Relaxed structures from a DFT study of NO adsorbed on bare α-quartz SiO2(0001), closed by siloxane bridges

They can include metastable forms and reference structures, such as a clean host or a free molecule. Learned potentials proposed many of the starting structures, and made any amorphous part.

A slab (H14NO78Si35, net moment 1 μB), relaxed in r2SCAN+rVV10 with the first 56 atoms held:
128
Lattice="12.8783 0 0 -6.4392 11.153 0 0 0 25" pbc="T T F"
O 4.898 0.035 5
H 0.004 0.703 5.009
O 0.299 1.628 5
H 8.283 2.296 5.009
O 8.578 3.221 5
H 3.683 3.89 5.009
O 3.978 4.815 5
H -0.916 5.483 5.009
O -0.621 6.408 5
H 7.363 7.076 5.009
O 7.658 8.001 5
H 2.764 8.669 5.009
O 3.058 9.595 5
H -1.836 10.263 5.009
H 6.634 0.006 5.192
H 2.035 1.599 5.192
H 10.314 3.192 5.192
H 5.714 4.786 5.192
H 1.115 6.379 5.192
H -3.485 7.972 5.192
H 4.794 9.565 5.192
O 7.541 0.274 5.441
O 2.942 1.867 5.441
O -1.658 3.46 5.441
O 6.621 5.053 5.441
O 2.022 6.647 5.441
O -2.578 8.24 5.441
O 5.701 9.833 5.441
Si 4.106 0.968 6.098
Si -0.493 2.562 6.098
Si 7.786 4.155 6.098
Si 3.187 5.748 6.098
Si -1.413 7.341 6.098
Si 6.866 8.935 6.098
Si 2.267 10.528 6.098
O 9.677 0.513 6.697
O 5.077 2.107 6.697
O 0.478 3.7 6.697
O 8.757 5.293 6.697
O 4.157 6.887 6.697
O -0.442 8.48 6.697
O -5.042 10.073 6.697
O -0.869 1.538 7.291
O 7.41 3.131 7.291
O 2.81 4.724 7.291
O -1.789 6.317 7.291
O 6.49 7.911 7.291
O 1.891 9.504 7.291
O -2.709 11.097 7.291
Si 10.744 0.739 7.89
Si 6.144 2.333 7.89
Si 1.545 3.926 7.89
Si -3.054 5.519 7.89
Si 5.224 7.113 7.89
Si 0.625 8.706 7.89
Si -3.974 10.299 7.89
O 6.543 0.88 8.455
O 1.945 2.474 8.457
O 10.225 4.067 8.457
O 5.623 5.66 8.457
O 1.025 7.253 8.456
O -3.575 8.846 8.456
O 4.705 10.44 8.456
O 10.153 1.574 9.134
O 5.554 3.168 9.134
O 0.954 4.761 9.133
O -3.645 6.354 9.133
O 4.634 7.948 9.134
O 0.036 9.541 9.134
O -4.564 11.134 9.134
Si 1.862 1.481 9.719
Si 10.141 3.074 9.718
Si 5.541 4.668 9.719
Si 0.942 6.261 9.717
Si -3.658 7.854 9.718
Si 4.622 9.448 9.718
Si 0.022 11.042 9.718
O 7.704 0.246 10.687
O 0.55 1.586 10.668
O 3.105 1.837 10.689
O 8.829 3.181 10.667
O -1.494 3.429 10.688
O 4.229 4.773 10.668
O 6.785 5.024 10.689
O -0.372 6.367 10.666
O 2.185 6.616 10.688
O 7.908 7.96 10.667
O -2.414 8.208 10.688
O 3.309 9.554 10.667
O 5.865 9.803 10.689
O -1.291 11.147 10.667
Si 7.831 0.321 12.302
Si 0.507 1.434 12.293
Si 3.232 1.912 12.304
Si 8.787 3.028 12.293
Si -1.367 3.505 12.303
Si 4.186 4.62 12.293
Si 6.911 5.099 12.304
Si -0.414 6.213 12.29
Si 2.313 6.692 12.303
Si 7.866 7.807 12.293
Si -2.288 8.286 12.303
Si 3.267 9.401 12.292
Si 5.991 9.879 12.304
Si -1.332 10.994 12.292
O 8.863 1.476 12.707
O 4.263 3.069 12.708
O -0.336 4.663 12.706
O 7.942 6.256 12.707
O 3.344 7.849 12.705
O -1.255 9.442 12.704
O -5.856 11.035 12.708
O 1.918 10.056 12.849
O 3.76 0.495 12.854
O 6.377 0.6 12.933
O -0.839 2.09 12.855
O 1.778 2.192 12.934
O 7.44 3.683 12.854
O 10.057 3.786 12.933
O 2.839 5.276 12.854
O 5.457 5.379 12.934
O -1.758 6.871 12.856
O 0.857 6.975 12.929
O 6.519 8.463 12.854
O -3.742 8.566 12.933
O 4.537 10.16 12.934
O 0.249 9.236 15.38
N 1.061 8.431 15.463

A slab (H14NO78Si35, net moment 1 μB), relaxed in r2SCAN+rVV10 with the first 56 atoms held:
128
Lattice="12.8783 0 0 -6.4392 11.153 0 0 0 25" pbc="T T F"
O 4.898 0.035 5
H 0.004 0.703 5.009
O 0.299 1.628 5
H 8.283 2.296 5.009
O 8.578 3.221 5
H 3.683 3.89 5.009
O 3.978 4.815 5
H -0.916 5.483 5.009
O -0.621 6.408 5
H 7.363 7.076 5.009
O 7.658 8.001 5
H 2.764 8.669 5.009
O 3.058 9.595 5
H -1.836 10.263 5.009
H 6.634 0.006 5.192
H 2.035 1.599 5.192
H 10.314 3.192 5.192
H 5.714 4.786 5.192
H 1.115 6.379 5.192
H -3.485 7.972 5.192
H 4.794 9.565 5.192
O 7.541 0.274 5.441
O 2.942 1.867 5.441
O -1.658 3.46 5.441
O 6.621 5.053 5.441
O 2.022 6.647 5.441
O -2.578 8.24 5.441
O 5.701 9.833 5.441
Si 4.106 0.968 6.098
Si -0.493 2.562 6.098
Si 7.786 4.155 6.098
Si 3.187 5.748 6.098
Si -1.413 7.341 6.098
Si 6.866 8.935 6.098
Si 2.267 10.528 6.098
O 9.677 0.513 6.697
O 5.077 2.107 6.697
O 0.478 3.7 6.697
O 8.757 5.293 6.697
O 4.157 6.887 6.697
O -0.442 8.48 6.697
O -5.042 10.073 6.697
O -0.869 1.538 7.291
O 7.41 3.131 7.291
O 2.81 4.724 7.291
O -1.789 6.317 7.291
O 6.49 7.911 7.291
O 1.891 9.504 7.291
O -2.709 11.097 7.291
Si 10.744 0.739 7.89
Si 6.144 2.333 7.89
Si 1.545 3.926 7.89
Si -3.054 5.519 7.89
Si 5.224 7.113 7.89
Si 0.625 8.706 7.89
Si -3.974 10.299 7.89
O 6.543 0.88 8.457
O 1.945 2.473 8.456
O 10.223 4.066 8.456
O 5.624 5.66 8.456
O 1.026 7.253 8.456
O -3.575 8.846 8.457
O 4.705 10.44 8.457
O 10.152 1.574 9.133
O 5.554 3.168 9.134
O 0.955 4.761 9.134
O -3.644 6.354 9.134
O 4.634 7.948 9.134
O 0.035 9.541 9.134
O -4.564 11.134 9.134
Si 1.862 1.481 9.718
Si 10.139 3.074 9.718
Si 5.541 4.668 9.718
Si 0.942 6.262 9.717
Si -3.658 7.854 9.718
Si 4.622 9.448 9.719
Si 0.021 11.041 9.719
O 7.704 0.243 10.689
O 0.55 1.586 10.667
O 3.106 1.837 10.688
O 8.827 3.179 10.667
O -1.496 3.429 10.688
O 4.229 4.772 10.667
O 6.784 5.024 10.689
O -0.371 6.369 10.666
O 2.186 6.616 10.688
O 7.908 7.959 10.668
O -2.415 8.21 10.689
O 3.309 9.553 10.668
O 5.865 9.803 10.689
O -1.291 11.146 10.668
Si 7.83 0.319 12.304
Si 0.505 1.433 12.291
Si 3.231 1.912 12.303
Si 8.785 3.027 12.293
Si -1.369 3.504 12.303
Si 4.186 4.621 12.292
Si 6.911 5.099 12.304
Si -0.413 6.214 12.29
Si 2.311 6.693 12.304
Si 7.866 7.806 12.293
Si -2.288 8.285 12.304
Si 3.267 9.4 12.293
Si 5.992 9.878 12.304
Si -1.334 10.993 12.293
O 8.861 1.476 12.707
O 4.26 3.07 12.71
O -0.335 4.661 12.699
O 7.942 6.255 12.708
O 3.343 7.848 12.708
O -1.258 9.442 12.708
O -5.854 11.035 12.707
O -0.843 2.086 12.849
O 3.758 0.496 12.854
O 6.376 0.598 12.934
O 1.776 2.195 12.932
O 7.438 3.682 12.854
O 10.056 3.786 12.933
O 2.839 5.275 12.853
O 5.457 5.379 12.933
O -1.76 6.868 12.853
O 0.857 6.972 12.932
O 6.519 8.462 12.855
O -3.742 8.564 12.934
O 1.92 10.056 12.855
O 4.538 10.158 12.934
N 0.818 3.538 15.435
O 1.289 4.583 15.41

A slab (H14NO78Si35, net moment 1 μB), relaxed in r2SCAN+rVV10 with the first 56 atoms held:
128
Lattice="12.8783 0 0 -6.4392 11.153 0 0 0 25" pbc="T T F"
O 4.898 0.035 5
H 0.004 0.703 5.009
O 0.299 1.628 5
H 8.283 2.296 5.009
O 8.578 3.221 5
H 3.683 3.89 5.009
O 3.978 4.815 5
H -0.916 5.483 5.009
O -0.621 6.408 5
H 7.363 7.076 5.009
O 7.658 8.001 5
H 2.764 8.669 5.009
O 3.058 9.595 5
H -1.836 10.263 5.009
H 6.634 0.006 5.192
H 2.035 1.599 5.192
H 10.314 3.192 5.192
H 5.714 4.786 5.192
H 1.115 6.379 5.192
H -3.485 7.972 5.192
H 4.794 9.565 5.192
O 7.541 0.274 5.441
O 2.942 1.867 5.441
O -1.658 3.46 5.441
O 6.621 5.053 5.441
O 2.022 6.647 5.441
O -2.578 8.24 5.441
O 5.701 9.833 5.441
Si 4.106 0.968 6.098
Si -0.493 2.562 6.098
Si 7.786 4.155 6.098
Si 3.187 5.748 6.098
Si -1.413 7.341 6.098
Si 6.866 8.935 6.098
Si 2.267 10.528 6.098
O 9.677 0.513 6.697
O 5.077 2.107 6.697
O 0.478 3.7 6.697
O 8.757 5.293 6.697
O 4.157 6.887 6.697
O -0.442 8.48 6.697
O -5.042 10.073 6.697
O -0.869 1.538 7.291
O 7.41 3.131 7.291
O 2.81 4.724 7.291
O -1.789 6.317 7.291
O 6.49 7.911 7.291
O 1.891 9.504 7.291
O -2.709 11.097 7.291
Si 10.744 0.739 7.89
Si 6.144 2.333 7.89
Si 1.545 3.926 7.89
Si -3.054 5.519 7.89
Si 5.224 7.113 7.89
Si 0.625 8.706 7.89
Si -3.974 10.299 7.89
O 6.544 0.881 8.457
O 1.944 2.473 8.457
O 10.224 4.067 8.457
O 5.623 5.66 8.456
O 1.025 7.253 8.457
O -3.574 8.846 8.455
O 4.705 10.44 8.457
O 10.154 1.574 9.134
O 5.552 3.168 9.133
O 0.955 4.761 9.134
O -3.644 6.354 9.134
O 4.634 7.947 9.134
O 0.035 9.541 9.134
O -4.564 11.133 9.134
Si 1.861 1.481 9.719
Si 10.141 3.074 9.718
Si 5.54 4.668 9.718
Si 0.942 6.261 9.718
Si -3.657 7.855 9.717
Si 4.621 9.448 9.719
Si 0.022 11.041 9.719
O 7.705 0.243 10.689
O 0.549 1.585 10.668
O 3.105 1.837 10.689
O 8.828 3.179 10.667
O -1.494 3.429 10.689
O 4.228 4.773 10.668
O 6.783 5.023 10.687
O -0.371 6.366 10.667
O 2.185 6.617 10.689
O 7.909 7.963 10.666
O -2.414 8.212 10.688
O 3.309 9.553 10.668
O 5.865 9.803 10.689
O -1.29 11.146 10.668
Si 7.831 0.318 12.304
Si 0.506 1.433 12.293
Si 3.231 1.913 12.304
Si 8.785 3.026 12.292
Si -1.369 3.504 12.304
Si 4.186 4.621 12.293
Si 6.91 5.096 12.302
Si -0.413 6.212 12.292
Si 2.311 6.692 12.304
Si 7.866 7.807 12.29
Si -2.288 8.286 12.303
Si 3.266 9.4 12.293
Si 5.991 9.877 12.305
Si -1.333 10.994 12.293
O 8.863 1.474 12.707
O 4.262 3.07 12.708
O -0.338 4.662 12.709
O 7.946 6.253 12.698
O 3.342 7.848 12.708
O -1.257 9.442 12.708
O -5.856 11.034 12.708
O 3.759 0.496 12.854
O 6.377 0.598 12.934
O -0.841 2.088 12.855
O 1.777 2.191 12.934
O 7.436 3.679 12.85
O 10.055 3.786 12.932
O 2.839 5.276 12.855
O 5.457 5.38 12.932
O -1.761 6.868 12.851
O 0.857 6.971 12.934
O 6.519 8.46 12.853
O -3.742 8.561 12.936
O 1.92 10.055 12.855
O 4.537 10.157 12.935
N 8.908 5.583 15.394
O -2.839 5.755 15.458

A slab (H14NO78Si35, net moment 1 μB), relaxed in r2SCAN+rVV10 with the first 56 atoms held:
128
Lattice="12.8783 0 0 -6.4392 11.153 0 0 0 25" pbc="T T F"
O 4.898 0.035 5
H 0.004 0.703 5.009
O 0.299 1.628 5
H 8.283 2.296 5.009
O 8.578 3.221 5
H 3.683 3.89 5.009
O 3.978 4.815 5
H -0.916 5.483 5.009
O -0.621 6.408 5
H 7.363 7.076 5.009
O 7.658 8.001 5
H 2.764 8.669 5.009
O 3.058 9.595 5
H -1.836 10.263 5.009
H 6.634 0.006 5.192
H 2.035 1.599 5.192
H 10.314 3.192 5.192
H 5.714 4.786 5.192
H 1.115 6.379 5.192
H -3.485 7.972 5.192
H 4.794 9.565 5.192
O 7.541 0.274 5.441
O 2.942 1.867 5.441
O -1.658 3.46 5.441
O 6.621 5.053 5.441
O 2.022 6.647 5.441
O -2.578 8.24 5.441
O 5.701 9.833 5.441
Si 4.106 0.968 6.098
Si -0.493 2.562 6.098
Si 7.786 4.155 6.098
Si 3.187 5.748 6.098
Si -1.413 7.341 6.098
Si 6.866 8.935 6.098
Si 2.267 10.528 6.098
O 9.677 0.513 6.697
O 5.077 2.107 6.697
O 0.478 3.7 6.697
O 8.757 5.293 6.697
O 4.157 6.887 6.697
O -0.442 8.48 6.697
O -5.042 10.073 6.697
O -0.869 1.538 7.291
O 7.41 3.131 7.291
O 2.81 4.724 7.291
O -1.789 6.317 7.291
O 6.49 7.911 7.291
O 1.891 9.504 7.291
O -2.709 11.097 7.291
Si 10.744 0.739 7.89
Si 6.144 2.333 7.89
Si 1.545 3.926 7.89
Si -3.054 5.519 7.89
Si 5.224 7.113 7.89
Si 0.625 8.706 7.89
Si -3.974 10.299 7.89
O 6.543 0.88 8.457
O 1.945 2.473 8.457
O 10.224 4.066 8.457
O 5.623 5.66 8.457
O 1.027 7.253 8.455
O -3.575 8.846 8.456
O 4.706 10.44 8.457
O 10.152 1.573 9.133
O 5.554 3.168 9.134
O 0.954 4.761 9.134
O -3.644 6.354 9.134
O 4.635 7.948 9.134
O 0.035 9.541 9.134
O -4.564 11.134 9.134
Si 1.863 1.481 9.718
Si 10.14 3.074 9.718
Si 5.541 4.668 9.718
Si 0.942 6.261 9.717
Si -3.658 7.854 9.718
Si 4.622 9.448 9.719
Si 0.023 11.041 9.719
O 7.705 0.244 10.689
O 0.551 1.586 10.668
O 3.107 1.837 10.688
O 8.828 3.181 10.668
O -1.495 3.426 10.688
O 4.228 4.772 10.668
O 6.783 5.024 10.689
O -0.372 6.37 10.664
O 2.186 6.615 10.688
O 7.908 7.959 10.668
O -2.415 8.213 10.688
O 3.31 9.554 10.668
O 5.865 9.804 10.689
O -1.29 11.146 10.668
Si 7.832 0.319 12.304
Si 0.507 1.434 12.293
Si 3.233 1.911 12.302
Si 8.786 3.028 12.293
Si -1.367 3.506 12.303
Si 4.185 4.621 12.292
Si 6.91 5.099 12.305
Si -0.414 6.217 12.289
Si 2.31 6.693 12.303
Si 7.865 7.807 12.293
Si -2.289 8.286 12.304
Si 3.267 9.4 12.293
Si 5.991 9.879 12.304
Si -1.332 10.993 12.293
O 8.863 1.477 12.707
O 4.261 3.07 12.709
O -0.334 4.664 12.699
O 7.941 6.256 12.708
O 3.344 7.848 12.706
O -1.257 9.441 12.708
O -5.856 11.036 12.708
O 3.76 0.496 12.854
O 6.378 0.598 12.934
O -0.838 2.091 12.855
O 1.779 2.193 12.932
O 7.439 3.683 12.855
O 10.057 3.787 12.933
O 2.836 5.274 12.853
O 5.455 5.379 12.934
O -1.762 6.868 12.852
O 0.856 6.978 12.927
O 6.519 8.462 12.854
O -3.743 8.566 12.934
O 1.921 10.056 12.854
O 4.537 10.158 12.934
O 0.826 3.653 15.436
N 1.297 4.698 15.439

A slab (H14NO78Si35, net moment 1 μB), relaxed in r2SCAN+rVV10 with the first 56 atoms held:
128
Lattice="12.8783 0 0 -6.4392 11.153 0 0 0 25" pbc="T T F"
O 4.898 0.035 5
H 0.004 0.703 5.009
O 0.299 1.628 5
H 8.283 2.296 5.009
O 8.578 3.221 5
H 3.683 3.89 5.009
O 3.978 4.815 5
H -0.916 5.483 5.009
O -0.621 6.408 5
H 7.363 7.076 5.009
O 7.658 8.001 5
H 2.764 8.669 5.009
O 3.058 9.595 5
H -1.836 10.263 5.009
H 6.634 0.006 5.192
H 2.035 1.599 5.192
H 10.314 3.192 5.192
H 5.714 4.786 5.192
H 1.115 6.379 5.192
H -3.485 7.972 5.192
H 4.794 9.565 5.192
O 7.541 0.274 5.441
O 2.942 1.867 5.441
O -1.658 3.46 5.441
O 6.621 5.053 5.441
O 2.022 6.647 5.441
O -2.578 8.24 5.441
O 5.701 9.833 5.441
Si 4.106 0.968 6.098
Si -0.493 2.562 6.098
Si 7.786 4.155 6.098
Si 3.187 5.748 6.098
Si -1.413 7.341 6.098
Si 6.866 8.935 6.098
Si 2.267 10.528 6.098
O 9.677 0.513 6.697
O 5.077 2.107 6.697
O 0.478 3.7 6.697
O 8.757 5.293 6.697
O 4.157 6.887 6.697
O -0.442 8.48 6.697
O -5.042 10.073 6.697
O -0.869 1.538 7.291
O 7.41 3.131 7.291
O 2.81 4.724 7.291
O -1.789 6.317 7.291
O 6.49 7.911 7.291
O 1.891 9.504 7.291
O -2.709 11.097 7.291
Si 10.744 0.739 7.89
Si 6.144 2.333 7.89
Si 1.545 3.926 7.89
Si -3.054 5.519 7.89
Si 5.224 7.113 7.89
Si 0.625 8.706 7.89
Si -3.974 10.299 7.89
O 6.544 0.881 8.457
O 1.945 2.473 8.455
O 10.224 4.066 8.457
O 5.624 5.661 8.456
O 1.024 7.253 8.457
O -3.574 8.846 8.456
O 4.705 10.44 8.457
O 10.154 1.574 9.134
O 5.554 3.168 9.134
O 0.955 4.761 9.134
O -3.644 6.354 9.134
O 4.633 7.947 9.134
O 0.035 9.541 9.134
O -4.564 11.134 9.134
Si 1.862 1.481 9.717
Si 10.141 3.074 9.719
Si 5.541 4.668 9.718
Si 0.942 6.261 9.719
Si -3.657 7.854 9.718
Si 4.621 9.447 9.718
Si 0.022 11.041 9.719
O 7.704 0.243 10.69
O 0.549 1.587 10.666
O 3.106 1.837 10.687
O 8.828 3.179 10.668
O -1.494 3.43 10.689
O 4.229 4.775 10.668
O 6.785 5.023 10.688
O -0.37 6.366 10.668
O 2.185 6.617 10.689
O 7.908 7.959 10.666
O -2.414 8.21 10.688
O 3.309 9.554 10.668
O 5.865 9.8 10.688
O -1.291 11.146 10.668
Si 7.83 0.319 12.305
Si 0.508 1.435 12.291
Si 3.231 1.915 12.302
Si 8.786 3.027 12.293
Si -1.368 3.504 12.305
Si 4.187 4.622 12.293
Si 6.911 5.098 12.303
Si -0.413 6.213 12.293
Si 2.312 6.693 12.304
Si 7.866 7.806 12.291
Si -2.287 8.285 12.303
Si 3.267 9.402 12.293
Si 5.992 9.879 12.303
Si -1.334 10.994 12.293
O 8.862 1.476 12.708
O 4.264 3.07 12.706
O -0.337 4.661 12.708
O 7.943 6.255 12.707
O 3.343 7.85 12.707
O -1.258 9.443 12.709
O -5.851 11.035 12.7
O 3.758 0.497 12.852
O 6.376 0.599 12.935
O -0.84 2.087 12.853
O 1.777 2.197 12.929
O 7.439 3.682 12.854
O 10.057 3.785 12.934
O 2.84 5.277 12.854
O 5.458 5.38 12.933
O -1.76 6.869 12.854
O 0.858 6.972 12.934
O 6.522 8.464 12.857
O -3.742 8.566 12.931
O 1.92 10.056 12.855
O 4.539 10.16 12.933
N -4.547 10.931 15.408
O -3.685 10.181 15.492
